Relaxed structures from a DFT study of these cases:
- solid Bi(iPr)3; molecular crystal, 2 formula units per primitive cell
- gaseous Bi(iPr)3; 2 formula units per primitive cell

They can include metastable forms, forms that only their symmetry keeps from distorting, and reference structures, such as a clean host or a free molecule. Many lattices were held, and may come from another functional.

The crystal (BiC9H21), relaxed in rev-vdW-DF2 with the lattice free:
{"group": "Pc", "cell": {"a": 7.575, "b": 10.005, "c": 8.861, "beta": 124.02}, "sites": [["Bi", "2a", 0.9988, 0.1476, 0.9206], ["C", "2a", 0.0595, 0.2822, 0.2683], ["C", "2a", 0.1837, 0.2808, 0.1797], ["C", "2a", 0.2304, 0.4219, 0.147], ["C", "2a", 0.2918, 0.0953, 0.911], ["C", "2a", 0.4203, 0.2148, 0.9181], ["C", "2a", 0.4315, 0.0037, 0.5629], ["C", "2a", 0.6876, 0.3877, 0.6883], ["C", "2a", 0.835, 0.2662, 0.5312], ["C", "2a", 0.8811, 0.3198, 0.7108], ["H", "2a", 0.0163, 0.39, 0.7717], ["H", "2a", 0.0208, 0.1808, 0.2906], ["H", "2a", 0.0824, 0.4791, 0.0577], ["H", "2a", 0.1508, 0.3334, 0.402], ["H", "2a", 0.2158, 0.045, 0.7773], ["H", "2a", 0.3219, 0.424, 0.0848], ["H", "2a", 0.324, 0.2883, 0.8093], ["H", "2a", 0.3243, 0.4772, 0.2774], ["H", "2a", 0.3344, 0.2253, 0.2668], ["H", "2a", 0.345, 0.0946, 0.5561], ["H", "2a", 0.4975, 0.267, 0.0503], ["H", "2a", 0.5008, 0.0417, 0.1986], ["H", "2a", 0.5504, 0.1814, 0.9042], ["H", "2a", 0.5507, 0.3188, 0.631], ["H", "2a", 0.5679, 0.0352, 0.5572], ["H", "2a", 0.6355, 0.4737, 0.5935], ["H", "2a", 0.7079, 0.1899, 0.472], ["H", "2a", 0.7195, 0.4262, 0.8181], ["H", "2a", 0.7798, 0.3472, 0.4287], ["H", "2a", 0.9073, 0.3366, 0.1834], ["H", "2a", 0.976, 0.2204, 0.5459]]}

A free molecule (1 Bi, 9 C and 21 H atoms), relaxed in rev-vdW-DF2:
31
pbc="F F F"
H 0.722 -1.43 1.759
H -0.102 -0.009 2.445
H 1.425 -0.572 3.149
H 2.508 2.517 1.243
H 2.431 1.771 2.858
H 0.952 2.384 2.096
H -2.327 1.894 -1.819
H -1.504 3.197 -0.935
H -3.089 2.604 -0.38
H -3.293 0.316 0.724
H -1.866 -0.72 0.952
H -2.549 -0.484 -0.672
H 0.251 -1.253 -3.379
H -1.333 -1.165 -2.577
H -0.514 -2.733 -2.764
H 2.199 -2.103 -0.192
H 1.589 -3.265 -1.393
H 2.398 -1.78 -1.931
H 2.633 0.031 1.007
H -1.194 1.697 1.049
H -0.283 -1.839 -0.39
Bi 0.664 0.781 -0.808
C 0.884 -0.431 2.193
C 1.903 1.863 1.89
C -2.119 2.292 -0.811
C -2.322 0.022 0.281
C -0.349 -1.66 -2.548
C 1.706 -2.186 -1.173
C 1.664 0.491 1.267
C -1.442 1.247 0.072
C 0.358 -1.477 -1.21

A free molecule (1 Bi, 9 C and 21 H atoms), relaxed in rev-vdW-DF2:
31
pbc="F F F"
H 1.798 -1.309 -0.587
H 0.618 -2.467 0.068
H 2.299 -2.506 0.631
H 0.483 -0.893 3.553
H 1.476 -2.29 3.073
H -0.219 -2.188 2.558
H -3.009 -2.312 -0.486
H -3.165 -1.17 0.865
H -1.799 -2.309 0.818
H -3.085 -0.433 -2.189
H -1.918 0.906 -2.123
H -3.235 0.808 -0.928
H 0.226 3.72 -0.452
H -0.839 2.871 -1.593
H 0.769 3.426 -2.117
H 2.785 0.896 -0.169
H 2.873 2.331 -1.215
H 2.366 2.501 0.477
H 2.013 -0.238 1.69
H -0.845 -1.136 -1.182
H 0.775 0.924 -1.658
Bi -0.442 0.734 0.862
C 1.477 -1.828 0.33
C 0.692 -1.59 2.726
C -2.434 -1.658 0.198
C -2.504 0.212 -1.502
C 0.209 2.982 -1.272
C 2.287 1.848 -0.41
C 1.135 -0.865 1.459
C -1.625 -0.632 -0.587
C 0.837 1.662 -0.839
